Relaxed surfaces of Ba3Nb4O12 (Im-3m)

Miller indices refer to the conventional cell with roughly a = 8.2 Å. A slab's termination, or an adsorbate's site, needn't be the most stable one. Unless it was free, the lattice is the bulk crystal's, which may come from another functional.

A (100) slab (9 Ba, 12 Nb and 36 O atoms), relaxed in r2SCAN with the first 19 atoms held:
57
Lattice="8.1036 0 0 0 8.1036 0 0 0 25.9631" pbc="T T F"
Ba 0 0 11.952
Ba 4.052 0 11.952
O 1.992 1.992 11.952
O 6.111 1.992 11.952
Ba 0 4.052 11.952
O 1.992 6.111 11.952
O 6.111 6.111 11.952
O 2.06 0 13.944
O 6.044 0 13.944
O 0 2.06 13.944
O 0 6.044 13.944
Nb 2.026 2.026 13.978
O 4.052 1.992 14.011
Nb 6.078 2.026 13.978
O 1.992 4.052 14.011
O 6.111 4.052 14.011
Nb 2.026 6.078 13.978
O 4.052 6.111 14.011
Nb 6.078 6.078 13.978
Ba 4.052 0 7.924
Ba 0 4.052 7.924
O 2.149 2.149 7.981
O 5.955 2.149 7.981
Ba 4.052 4.052 8.039
O 2.149 5.955 7.981
O 5.955 5.955 7.981
O 2.072 0 9.917
O 6.032 0 9.917
Nb 2.025 2.025 9.88
O 4.052 1.977 9.927
Nb 6.079 2.025 9.88
O 0 2.072 9.917
O 1.977 4.052 9.927
O 6.127 4.052 9.927
O 0 6.032 9.917
Nb 2.025 6.079 9.88
O 4.052 6.127 9.927
Nb 6.079 6.079 9.88
O 2.031 2.031 16.05
O 6.072 2.031 16.05
Ba 4.052 4.052 16.05
O 2.031 6.072 16.05
O 6.072 6.072 16.05
Ba 4.052 0 16.057
Ba 0 4.052 16.057
Nb 1.992 1.992 17.945
Nb 6.111 1.992 17.945
Nb 1.992 6.111 17.945
Nb 6.111 6.111 17.945
O 4.052 2.027 18.031
O 2.027 4.052 18.031
O 6.076 4.052 18.031
O 4.052 6.076 18.031
O 2.061 0 18.11
O 6.043 0 18.11
O 0 2.061 18.11
O 0 6.043 18.11

A (211) slab (12 Ba, 16 Nb and 48 O atoms), relaxed in r2SCAN with the first 24 atoms held:
76
Lattice="7.0179 0 0 0 11.4602 0 0 0 29.088" pbc="T T F"
O 2.339 1.456 12.835
O 2.339 10.004 12.835
O 2.378 4.274 12.89
O 2.378 7.186 12.89
O 4.717 0 13.676
Nb 1.17 2.865 13.703
Ba 4.679 2.865 13.703
O 4.64 5.73 13.731
Nb 1.17 8.595 13.703
Ba 4.679 8.595 13.703
O 6.979 1.456 14.517
O 6.979 10.004 14.517
O 0 4.274 14.571
O 0 7.186 14.571
Nb 5.848 0 15.357
O 2.339 2.913 15.357
Ba 2.339 5.73 15.357
Nb 5.848 5.73 15.357
O 2.339 8.548 15.357
O 4.679 4.274 16.143
O 4.679 7.186 16.143
O 4.717 1.456 16.198
O 4.717 10.004 16.198
O 0.039 5.73 16.984
O 1.558 11.459 7.306
O 1.979 5.73 7.54
Ba 4.504 5.73 8.326
Nb 0.925 0 8.915
O 4.497 3.171 8.952
O 4.497 8.289 8.951
Nb 1.048 5.73 9.069
O 7.005 4.241 9.365
O 7.005 7.22 9.364
O 6.977 1.526 9.479
O 6.977 9.935 9.48
O 2.273 0 10.309
Nb 5.688 2.878 10.322
O 2.48 5.73 10.283
Nb 5.688 8.582 10.322
Ba 2.306 2.823 10.433
Ba 2.306 8.638 10.433
O 4.659 1.466 11.231
O 4.659 9.995 11.231
O 4.687 4.29 11.312
O 4.688 7.17 11.312
O 0.014 2.805 12.015
O 0.014 8.655 12.015
Nb 3.515 0 12.108
Ba 6.997 0 12.136
Nb 3.589 5.73 12.129
Ba 0.042 2.862 16.913
Nb 3.474 2.862 16.935
Ba 0.042 8.598 16.913
Nb 3.474 8.598 16.935
O 6.951 0 17.149
O 2.309 4.265 17.835
O 2.309 7.196 17.835
O 2.322 1.472 17.923
O 2.323 9.988 17.923
Ba 4.631 0 18.557
O 4.647 2.819 18.74
Nb 1.358 5.73 18.74
O 4.647 8.641 18.74
Nb 1.273 0 18.757
O 7.009 1.444 19.728
O 0.14 4.292 19.679
O 0.14 7.168 19.68
O 7.009 10.016 19.728
Nb 5.929 2.951 20.095
Nb 5.929 8.509 20.095
O 2.441 -0.001 20.23
O 2.424 5.729 20.231
Ba 2.501 2.952 20.473
Ba 2.501 8.509 20.473
O 4.927 2.956 21.581
O 4.926 8.505 21.581

A (411) slab (18 Ba, 24 Nb and 72 O atoms), relaxed in r2SCAN with the first 42 atoms held:
114
Lattice="11.4602 0 0 -5.7301 12.1554 0 0 0 27.3236" pbc="T T F"
O -1.456 10.163 11.72
O 1.456 10.163 11.72
O -4.274 10.141 11.783
O 4.274 10.141 11.783
O 0 5.358 12.205
Ba 2.865 5.402 12.221
O 5.73 5.447 12.237
Ba 8.595 5.402 12.221
Nb 0 11.48 12.221
Nb 5.73 11.48 12.221
O 4.274 0.642 12.723
O 7.186 0.642 12.723
O 1.456 0.664 12.659
O 10.004 0.664 12.659
Nb 2.865 2.026 13.176
Nb 8.595 2.026 13.176
O -2.913 8.104 13.176
O 2.913 8.104 13.176
Ba 5.73 8.104 13.176
O -1.456 3.41 13.63
O 1.456 3.41 13.63
O 4.274 3.388 13.693
O 7.186 3.388 13.693
Nb 0 4.727 14.131
Nb 5.73 4.727 14.131
Ba -2.865 10.805 14.131
O 0 10.85 14.147
Ba 2.865 10.805 14.131
O 5.73 10.76 14.116
O -1.456 6.044 14.633
O 1.456 6.044 14.633
O 4.274 6.066 14.569
O 7.186 6.066 14.569
O 2.913 1.351 15.086
Ba 5.73 1.351 15.086
O 8.548 1.351 15.086
Nb -2.865 7.428 15.086
Nb 2.865 7.428 15.086
O 4.274 8.812 15.54
O 7.186 8.812 15.54
O -1.456 8.79 15.604
O 1.456 8.79 15.604
O 5.73 12.054 7.096
O -0.001 11.748 7.518
Ba -3.053 7.067 8.403
Ba 3.056 7.069 8.403
Nb 0 0.971 8.47
O 5.73 6.789 8.479
O 0 6.947 8.494
Nb 5.73 1.004 8.605
O 4.148 2.016 8.659
O 7.315 2.012 8.659
O 1.525 2.057 8.753
O 9.938 2.061 8.752
Ba 0 9.49 9.276
O -2.716 9.406 9.427
O 2.716 9.406 9.427
Nb 2.898 3.396 9.475
Nb 8.561 3.396 9.475
O -1.481 4.726 9.73
O 1.478 4.723 9.73
O 4.227 4.769 9.705
O 7.23 4.766 9.705
O 5.73 0.046 10.249
O 0 0.053 10.191
Nb 0 6.141 10.203
Nb 5.73 6.098 10.21
Ba -2.921 12.037 10.283
Ba 2.922 12.037 10.283
O -1.465 7.378 10.763
O 1.468 7.376 10.762
O 4.25 7.375 10.789
O 7.212 7.373 10.788
O 2.84 2.694 11.205
O 8.621 2.694 11.204
Nb -2.849 8.772 11.254
Nb 2.85 8.772 11.254
Ba 0 2.764 11.38
Ba 2.845 3.912 15.963
Ba 8.615 3.911 15.962
O 5.73 4.034 16.122
O 0 4.088 16.103
Nb 0 10.123 16.129
Nb 5.73 10.138 16.099
O -4.285 11.49 16.476
O -1.455 11.467 16.52
O 1.455 11.467 16.52
O 4.284 11.489 16.476
Ba -0.001 6.817 16.908
Nb 2.882 0.603 17.125
Nb 8.578 0.603 17.126
O -2.847 6.689 17.064
O 2.845 6.689 17.064
O 4.321 2.034 17.488
O 7.14 2.035 17.487
O 1.41 2.07 17.642
O 10.052 2.069 17.641
Nb 0 3.366 17.826
O 0 9.322 17.83
Nb 5.73 3.327 17.85
O 5.73 9.7 17.952
Ba -2.848 9.419 18.174
Ba 2.849 9.419 18.174
O -1.353 4.783 18.549
O 1.348 4.785 18.552
O 4.356 4.588 18.657
O 7.101 4.588 18.663
Nb 2.932 5.815 18.746
Nb 8.525 5.815 18.745
O -3.069 11.982 18.784
O 3.069 11.982 18.784
Ba 5.73 12.13 18.849
O -2.883 7.211 19.852
O 2.887 7.212 19.852

A (310) slab (12 Ba, 16 Nb and 48 O atoms), relaxed in r2SCAN with the first 30 atoms held:
76
Lattice="8.1036 0 0 -4.0518 12.8129 0 0 0 26.0503" pbc="T T F"
O 0 8.99 11.114
O 1.992 4.516 11.723
O 6.111 4.516 11.723
O -1.992 10.902 11.68
O 1.992 10.902 11.68
O 0 0.043 12.331
Nb 2.026 0 12.353
Nb 6.078 0 12.353
Ba 0 6.406 12.353
Ba 4.052 6.406 12.353
O 0 12.77 12.374
O 1.992 1.911 13.025
O 6.111 1.911 13.025
O -1.992 8.296 12.983
O 1.992 8.296 12.983
O 0 3.823 13.591
Nb 2.026 3.844 13.634
Nb 6.078 3.844 13.634
Ba 0 10.25 13.634
O 4.052 3.865 13.676
O 2.06 5.776 14.243
O 6.044 5.776 14.243
O -1.992 12.204 14.285
O 1.992 12.204 14.285
Ba 0 1.281 14.915
Ba 4.052 1.281 14.915
O 4.052 7.645 14.936
Nb -2.026 7.688 14.915
O 0 7.73 14.894
Nb 2.026 7.688 14.915
O 2.218 12.772 7.721
O 2.147 3.822 8.268
O 3.998 1.401 8.549
Nb 5.918 1.451 8.646
O 0.227 1.603 8.644
Ba 4.019 7.817 8.631
Nb 2.062 1.972 8.837
O 6.136 3.435 8.855
O -2.187 9.697 9.248
O 2.202 9.631 9.258
Ba 0.008 11.486 9.611
Ba 4.014 11.652 9.639
O 4.091 5.233 9.717
Nb 2.028 4.967 9.816
O 0.033 5.057 9.839
Nb 6.09 5.055 9.903
O -2.026 7.017 10.285
O 2.048 0.656 10.395
O 6.094 0.701 10.391
O 2.074 6.994 10.351
Nb -2.04 9.03 11.034
Nb 2.015 8.982 11.036
O 4.063 8.871 11.078
Ba -0.041 2.557 11.211
O 1.997 9.622 15.427
O -1.959 9.608 15.519
O 2.035 3.231 15.626
O 6.108 3.206 15.599
O 0.016 11.519 16.135
O 4.07 11.512 16.242
Nb 2.075 11.401 16.266
Ba 3.954 5.274 16.419
Nb -1.983 11.535 16.371
O 6.111 0.58 16.843
O -2.141 7.175 16.763
O 2.127 7.258 16.76
O 2.084 0.664 16.896
Nb 6.084 2.366 17.301
Nb 1.896 2.657 17.436
O 4.235 2.617 17.529
Ba -0.007 8.823 17.495
Ba 4.106 9.036 17.46
O -0.048 2.564 17.602
O 1.987 10.557 17.898
O -1.957 10.65 17.965
O 2.253 4.095 18.391
